Relaxed point defects in BeZnSiO4 (R3)

Each is one defect in a periodic cell, named by the atoms that it adds and removes. Nearby atoms may have rearranged, and its site needn't be the most stable one. Unless it was free, the lattice is the bulk crystal's, which may come from another functional.

In in place of one Be atom (Be11InO48Si12Zn12, charge +1), relaxed in r2SCAN:
84
Lattice="6.587 3.803 -5.8314 -6.587 3.803 -5.8314 0 7.606 5.8314" pbc="T T T"
Zn 2.68 7.492 -8.156
Zn -1.715 5.491 -8.098
O -2.217 8.277 -8.119
O 1.732 9.172 -8.097
Zn -1.149 9.933 -8.045
In 1.1 4.948 -6.622
Be -2.71 7.834 -6.604
Be 1.568 9.842 -6.615
O 2.322 6.575 -6.438
O -0.061 10.057 -6.382
O -2.113 6.299 -6.335
O -2.165 8.801 -5.379
O 2.161 8.938 -5.359
Be -3.995 3.702 -5.182
O -2.39 3.914 -5.151
O -2.013 11.431 -5.159
Be -1.412 12.934 -5.199
Be 5.372 6.19 -5.129
Si 2.797 7.445 -5.14
O 4.417 7.502 -5.132
Si -1.13 10.061 -5.148
O 0.195 12.742 -5.08
O -0.111 5.123 -5.04
Si -1.733 5.393 -5.026
O 4.36 4.908 -4.939
O -4.559 5.22 -4.937
O -4.466 2.802 -3.954
O -2.02 13.854 -4.015
O 6.398 6.185 -3.901
O 2.28 3.648 -3.781
Si 3.896 3.901 -3.752
Si 1.2 12.891 -3.842
Si -5.167 6.089 -3.701
O 2.241 6.813 -3.742
O -4.577 7.601 -3.698
Zn -2.669 7.959 -3.679
Zn 1.553 9.793 -3.723
O -0.427 9.886 -3.683
Zn 1.153 5.21 -3.57
O -1.946 6.123 -3.595
O 2.21 11.629 -3.631
O -0.066 2.464 -3.457
O 4.413 10.114 -3.438
O -4.367 10.2 -3.44
O 0.241 13.047 -2.527
O -1.992 3.865 -2.252
Be 2.676 7.416 -2.265
O 4.271 7.704 -2.258
Si 5.023 9.142 -2.272
Si -1.142 2.482 -2.232
Be -1.453 5.4 -2.181
Be -1.193 10.014 -2.224
Si -3.875 11.168 -2.228
O -2.248 11.243 -2.213
O 1.869 8.798 -2.069
O 0.162 5.207 -1.951
O -2.118 8.694 -1.951
O 2.255 6.504 -1.013
O -0.082 10.233 -0.97
O -1.975 6.263 -0.943
Zn -5.48 8.984 -0.943
O -0.443 2.242 -0.774
Zn 1.527 2.153 -0.831
O 2.241 3.949 -0.781
Si 1.263 5.247 -0.761
O -4.253 7.497 -0.783
Si -2.644 7.727 -0.751
Si 1.466 9.666 -0.782
O 4.921 9.835 -0.809
O -4.462 10.679 -0.793
O 2.377 11.016 -0.798
Zn 4.252 11.629 -0.82
O 0.5 5.408 0.664
Zn -1.438 5.497 0.736
Zn 2.671 7.321 0.703
O -2.189 8.359 0.69
O 1.621 8.97 0.672
Zn -1.158 10.017 0.71
Be 1.152 5.161 2.112
Be 1.525 9.78 2.114
Be -2.72 7.866 2.161
O 0.031 5.117 3.276
O 2.167 8.899 3.348
O -2.179 8.833 3.364

In in place of one Be atom (Be11InO48Si12Zn12, charge -1), loosely relaxed in r2SCAN:
84
Lattice="6.587 3.803 -5.8314 -6.587 3.803 -5.8314 0 7.606 5.8314" pbc="T T T"
O -0.159 9.907 -9.664
Zn -1.592 5.316 -8.07
Zn 2.786 7.39 -8.101
O -2.214 8.289 -8.084
Zn -1.162 9.95 -8.01
In 0.305 6.927 -6.597
Be -2.738 7.807 -6.612
Be 1.63 9.812 -6.589
O 2.538 6.484 -6.385
O -0.019 10.123 -6.358
O -2.293 6.195 -6.336
O -2.165 8.802 -5.401
O 2.273 8.913 -5.34
O -0.143 5.105 -5.231
Be -1.399 12.978 -5.17
Be -4.019 3.63 -5.139
O -2.419 3.829 -5.103
Si -1.735 5.3 -5.051
Be 5.435 6.116 -5.099
Si 2.924 7.4 -5.112
Si -1.12 10.063 -5.144
O -1.997 11.436 -5.147
O 4.542 7.48 -5.032
O 0.203 12.747 -4.991
O 4.424 4.849 -4.9
O -4.578 5.157 -4.919
O -4.476 2.766 -3.882
Zn 1.164 5.162 -3.854
O -1.994 13.812 -3.926
O 2.323 3.616 -3.693
Si 3.929 3.867 -3.709
Si -5.137 6.033 -3.67
O 2.297 6.813 -3.717
O -4.593 7.564 -3.718
Zn -2.675 7.889 -3.743
O -0.421 9.832 -3.688
Zn 1.579 9.773 -3.703
O 2.253 11.592 -3.702
Si 1.197 12.837 -3.701
O -1.957 6.064 -3.625
O -4.386 10.183 -3.464
O -0.032 2.427 -3.446
O 4.464 10.123 -3.435
O 0.317 12.928 -2.368
Si -1.091 2.435 -2.208
O -1.899 3.846 -2.226
O -4.737 5.343 -2.244
Be -1.38 5.384 -2.22
Be 2.685 7.465 -2.24
O 4.3 7.739 -2.206
Si 5.032 9.198 -2.212
Be -1.205 9.903 -2.214
Si -3.897 11.114 -2.22
O -2.272 11.145 -2.212
O 0.24 5.255 -2.074
O -2.198 8.626 -2.019
O 1.959 8.882 -2.03
O -1.917 6.239 -0.962
O 2.27 6.535 -1.004
O -0.2 9.915 -0.98
Zn -5.495 8.922 -0.86
Zn 1.592 2.138 -0.817
O 2.231 3.961 -0.786
Si 1.274 5.274 -0.828
O -4.232 7.455 -0.777
Si -2.624 7.688 -0.768
Si 1.422 9.799 -0.779
O 4.886 9.925 -0.771
O -4.47 10.622 -0.777
O 2.072 11.224 -0.769
Zn 3.833 11.749 -0.809
O -0.388 2.222 -0.749
O 0.516 5.399 0.619
Zn -1.412 5.501 0.746
Zn 2.67 7.375 0.697
O -2.165 8.321 0.666
O 1.676 9.029 0.666
Zn -1.111 9.996 0.71
Be 1.147 5.146 2.1
Be -2.704 7.855 2.148
Be 1.566 9.769 2.11
O 0.045 5.131 3.318
O -2.148 8.819 3.36
O 2.144 8.84 3.361

In in place of one Be atom (Be11InO48Si12Zn12, atomic moments summing to 0.7 μB), relaxed in r2SCAN:
84
Lattice="6.587 3.803 -5.8314 -6.587 3.803 -5.8314 0 7.606 5.8314" pbc="T T T"
O 0.283 5.433 -8.226
O -2.149 8.267 -8.091
O 1.784 9.102 -8.072
Zn -1.16 9.977 -8.036
In 0.338 6.777 -6.6
Be -2.716 7.818 -6.622
Be 1.605 9.811 -6.589
O -2.156 6.232 -6.362
O 2.442 6.565 -6.398
O -0.039 10.048 -6.368
O -2.143 8.767 -5.389
O 2.21 8.924 -5.32
Be -3.989 3.646 -5.155
O -0.101 5.201 -5.206
O -1.996 11.421 -5.158
Be -1.402 12.965 -5.194
O -2.372 3.844 -5.121
Be 5.417 6.118 -5.117
Si 2.891 7.437 -5.093
O 4.507 7.48 -5.073
Si -1.123 10.045 -5.136
Si -1.72 5.321 -5.036
O 0.2 12.739 -4.991
O 4.388 4.868 -4.919
O -4.536 5.178 -4.928
O -1.992 13.82 -3.967
O -4.46 2.787 -3.899
O 6.422 6.098 -3.864
Zn 1.187 5.144 -3.79
O 2.339 3.615 -3.667
Si 3.943 3.874 -3.718
Si -5.147 6.021 -3.676
O 2.277 6.82 -3.712
O -4.6 7.55 -3.688
Zn -2.694 7.891 -3.725
O -0.425 9.836 -3.678
Zn 1.569 9.798 -3.674
O 2.234 11.615 -3.661
Si 1.203 12.87 -3.72
O -1.955 6.065 -3.612
O -4.393 10.178 -3.462
O -0.024 2.422 -3.448
O 4.455 10.122 -3.441
Zn -3.754 3.621 -2.311
Zn -1.659 12.896 -2.315
Si -1.082 2.425 -2.21
O -1.878 3.844 -2.226
Be -1.371 5.386 -2.201
Be 2.676 7.474 -2.23
O 4.29 7.738 -2.225
Si 5.027 9.192 -2.224
Be -1.204 9.887 -2.201
Si -3.901 11.103 -2.218
O -2.275 11.125 -2.211
O 0.245 5.247 -2.05
O -2.197 8.614 -2.004
O 1.964 8.895 -2.012
O -1.939 6.225 -0.952
O 2.283 6.525 -0.997
O -0.197 9.935 -0.969
Zn -5.495 8.929 -0.866
Zn 1.572 2.142 -0.824
O -0.389 2.213 -0.751
O 2.262 3.951 -0.787
Si 1.291 5.26 -0.812
O -4.253 7.443 -0.781
Si -2.644 7.675 -0.762
Si 1.426 9.818 -0.767
O 4.885 9.917 -0.782
O -4.464 10.62 -0.77
O 2.057 11.259 -0.762
Zn 3.851 11.692 -0.818
O 0.524 5.374 0.627
Zn -1.397 5.497 0.748
Zn 2.662 7.381 0.704
O -2.197 8.316 0.673
O 1.69 9.045 0.672
Zn -1.115 9.949 0.719
Be 1.145 5.134 2.109
Be 1.578 9.769 2.117
Be -2.715 7.857 2.158
O 0.038 5.121 3.318
O -2.159 8.825 3.368
O 2.171 8.841 3.368

In in place of one Be atom (Be11InO48Si12Zn12, charge +1), loosely relaxed in HSE06:
84
Lattice="6.587 3.803 -5.8314 -6.587 3.803 -5.8314 0 7.606 5.8314" pbc="T T T"
O 0.254 5.443 -8.346
Zn 2.684 7.5 -8.155
Zn -1.709 5.489 -8.096
O -2.218 8.265 -8.119
O 1.721 9.175 -8.098
Zn -1.155 9.928 -8.043
In 1.101 4.964 -6.624
Be -2.709 7.832 -6.604
Be 1.566 9.84 -6.615
O 2.318 6.579 -6.433
O -0.06 10.054 -6.374
O -2.117 6.299 -6.326
O -2.164 8.803 -5.384
O 2.165 8.935 -5.364
Be -3.997 3.707 -5.182
O -2.006 11.432 -5.157
Be -1.405 12.934 -5.199
O -2.392 3.917 -5.146
O -0.107 5.129 -5.062
Be 5.368 6.183 -5.13
Si 2.798 7.445 -5.138
O 4.417 7.495 -5.128
Si -1.131 10.06 -5.143
O 0.199 12.748 -5.074
Si -1.727 5.391 -5.023
O 4.361 4.901 -4.939
O -4.569 5.218 -4.935
O -4.468 2.806 -3.957
O -2.013 13.854 -4.016
O 6.392 6.18 -3.902
O 2.284 3.646 -3.779
Si 3.898 3.895 -3.753
Si 1.202 12.895 -3.836
Si -5.176 6.087 -3.701
O 2.244 6.82 -3.739
O -4.587 7.597 -3.702
Zn -2.674 7.951 -3.683
Zn 1.551 9.793 -3.724
O -0.432 9.882 -3.679
Zn 1.151 5.215 -3.576
O -1.937 6.122 -3.595
O 2.216 11.636 -3.638
O -0.065 2.464 -3.45
O 4.422 10.116 -3.431
O -4.372 10.202 -3.433
Be 2.676 7.422 -2.264
O 4.269 7.709 -2.255
Si 5.026 9.143 -2.266
Si -1.143 2.482 -2.229
O -1.985 3.867 -2.249
Be -1.445 5.399 -2.183
Be -1.201 10.007 -2.225
Si -3.877 11.171 -2.225
O -2.251 11.238 -2.213
O 1.869 8.8 -2.064
O -2.123 8.69 -1.951
O 0.167 5.211 -1.949
O 2.249 6.51 -1.016
O -0.086 10.217 -0.978
O -1.968 6.263 -0.946
Zn -5.477 8.986 -0.942
O -0.449 2.235 -0.773
Zn 1.52 2.154 -0.833
O 2.245 3.954 -0.785
Si 1.266 5.249 -0.761
O -4.251 7.489 -0.788
Si -2.644 7.721 -0.754
Si 1.462 9.669 -0.781
O 4.927 9.836 -0.806
O -4.464 10.685 -0.792
O 2.355 11.029 -0.803
Zn 4.247 11.627 -0.826
O 0.509 5.412 0.664
Zn -1.431 5.492 0.735
Zn 2.674 7.325 0.704
O -2.188 8.351 0.685
O 1.617 8.976 0.673
Zn -1.157 10.012 0.707
Be 1.152 5.162 2.112
Be 1.525 9.782 2.114
Be -2.716 7.864 2.156
O 0.03 5.117 3.274
O 2.164 8.896 3.343
O -2.174 8.835 3.354

In in place of one Be atom (Be11InO48Si12Zn12, atomic moments summing to 0.7 μB), loosely relaxed in HSE06:
84
Lattice="6.587 3.803 -5.8314 -6.587 3.803 -5.8314 0 7.606 5.8314" pbc="T T T"
O 0.283 5.44 -8.224
O -2.147 8.255 -8.093
O 1.77 9.105 -8.074
Zn -1.167 9.975 -8.035
In 0.348 6.752 -6.602
Be -2.712 7.815 -6.624
Be 1.601 9.809 -6.591
O 2.434 6.577 -6.396
O -0.041 10.039 -6.359
O -2.151 6.233 -6.349
O -2.136 8.766 -5.396
O 2.207 8.922 -5.325
Be -3.993 3.65 -5.154
O -0.103 5.209 -5.207
O -1.993 11.422 -5.155
Be -1.396 12.963 -5.193
O -2.378 3.846 -5.113
Be 5.414 6.114 -5.12
Si 2.894 7.441 -5.093
O 4.508 7.477 -5.073
Si -1.126 10.047 -5.129
Si -1.719 5.317 -5.028
O 0.205 12.744 -4.989
O 4.389 4.865 -4.917
O -4.54 5.178 -4.924
O -1.987 13.819 -3.969
O -4.467 2.792 -3.9
O 6.417 6.092 -3.867
Zn 1.191 5.152 -3.788
O 2.342 3.612 -3.673
Si 3.944 3.87 -3.721
Si -5.154 6.023 -3.676
O 2.275 6.833 -3.713
O -4.608 7.55 -3.694
Zn -2.697 7.89 -3.725
O -0.429 9.825 -3.677
Zn 1.564 9.8 -3.674
O 2.235 11.623 -3.668
Si 1.201 12.875 -3.716
O -1.949 6.067 -3.608
O -4.398 10.18 -3.454
O -0.022 2.421 -3.439
O 4.457 10.126 -3.432
Zn -3.75 3.635 -2.314
Zn -1.66 12.889 -2.314
Si -1.084 2.424 -2.206
O -1.871 3.846 -2.226
Be -1.366 5.386 -2.201
Be 2.675 7.481 -2.23
O 4.287 7.745 -2.224
Si 5.029 9.194 -2.22
Be -1.206 9.879 -2.202
Si -3.899 11.104 -2.214
O -2.275 11.117 -2.209
O 0.248 5.249 -2.047
O -2.193 8.607 -2.002
O 1.962 8.897 -2.011
O -1.935 6.224 -0.954
O 2.278 6.529 -1.004
O -0.196 9.926 -0.973
Zn -5.491 8.93 -0.867
Zn 1.575 2.14 -0.827
O -0.39 2.204 -0.751
O 2.267 3.956 -0.791
Si 1.294 5.261 -0.812
O -4.25 7.436 -0.785
Si -2.643 7.67 -0.762
Si 1.425 9.819 -0.768
O 4.891 9.915 -0.778
O -4.465 10.626 -0.768
O 2.057 11.257 -0.769
Zn 3.854 11.689 -0.821
O 0.53 5.376 0.626
Zn 2.658 7.386 0.7
O -2.196 8.309 0.671
O 1.685 9.051 0.671
Zn -1.112 9.948 0.719
Zn -1.396 5.498 0.751
Be 1.145 5.137 2.109
Be 1.577 9.77 2.115
Be -2.715 7.856 2.154
O 0.036 5.121 3.314
O -2.16 8.828 3.359
O 2.176 8.84 3.36

In in place of one Be atom (Be11InO48Si12Zn12, charge -1), loosely relaxed in HSE06:
84
Lattice="6.587 3.803 -5.8314 -6.587 3.803 -5.8314 0 7.606 5.8314" pbc="T T T"
O -0.162 9.902 -9.672
Zn -1.59 5.314 -8.073
Zn 2.79 7.408 -8.105
O -2.213 8.282 -8.09
Zn -1.161 9.946 -8.01
In 0.312 6.948 -6.596
Be -2.729 7.806 -6.616
Be 1.624 9.809 -6.59
O 2.539 6.495 -6.38
O -2.288 6.195 -6.326
O -0.022 10.115 -6.349
O -2.166 8.806 -5.404
O 2.27 8.919 -5.339
O -0.154 5.108 -5.235
Be -1.394 12.972 -5.172
Be -4.017 3.638 -5.138
O -2.418 3.832 -5.096
Be 5.43 6.112 -5.103
Si 2.917 7.411 -5.107
Si -1.119 10.059 -5.134
O -1.995 11.432 -5.142
Si -1.743 5.306 -5.037
O 4.535 7.474 -5.035
O 0.205 12.752 -4.987
O 4.42 4.847 -4.902
O -4.584 5.158 -4.922
O -4.479 2.773 -3.886
Zn 1.16 5.161 -3.855
O -1.987 13.811 -3.931
O 2.326 3.613 -3.705
Si 3.932 3.862 -3.712
Si -5.142 6.032 -3.673
O 2.291 6.817 -3.718
O -4.605 7.564 -3.724
Zn -2.683 7.888 -3.742
O -0.425 9.825 -3.681
Zn 1.575 9.778 -3.7
O 2.257 11.601 -3.705
Si 1.2 12.842 -3.702
O -1.952 6.07 -3.614
O -4.392 10.187 -3.454
O -0.029 2.424 -3.439
O 4.469 10.124 -3.423
O 0.322 12.931 -2.369
Si -1.089 2.432 -2.205
O -1.89 3.845 -2.226
O -4.748 5.351 -2.247
Be -1.375 5.383 -2.217
Be 2.683 7.468 -2.244
O 4.297 7.74 -2.207
Si 5.034 9.194 -2.204
Be -1.208 9.896 -2.21
Si -3.895 11.116 -2.214
O -2.272 11.14 -2.208
O 0.242 5.254 -2.071
O -2.195 8.619 -2.014
O 1.953 8.877 -2.029
O -1.914 6.238 -0.963
O 2.266 6.535 -1.011
O -0.197 9.908 -0.982
Zn -5.493 8.922 -0.86
Zn 1.593 2.139 -0.827
O 2.243 3.966 -0.793
Si 1.276 5.27 -0.828
O -4.232 7.448 -0.779
Si -2.626 7.681 -0.767
Si 1.424 9.799 -0.782
O 4.891 9.923 -0.767
O -4.47 10.627 -0.773
O 2.073 11.222 -0.777
Zn 3.837 11.741 -0.813
O -0.39 2.212 -0.749
O 0.522 5.402 0.617
Zn -1.409 5.5 0.749
Zn 2.665 7.378 0.696
O -2.165 8.311 0.665
O 1.668 9.033 0.663
Zn -1.111 9.989 0.713
Be 1.146 5.15 2.099
Be -2.701 7.852 2.147
Be 1.565 9.769 2.106
O 0.042 5.132 3.314
O 2.152 8.837 3.35
O -2.148 8.823 3.354
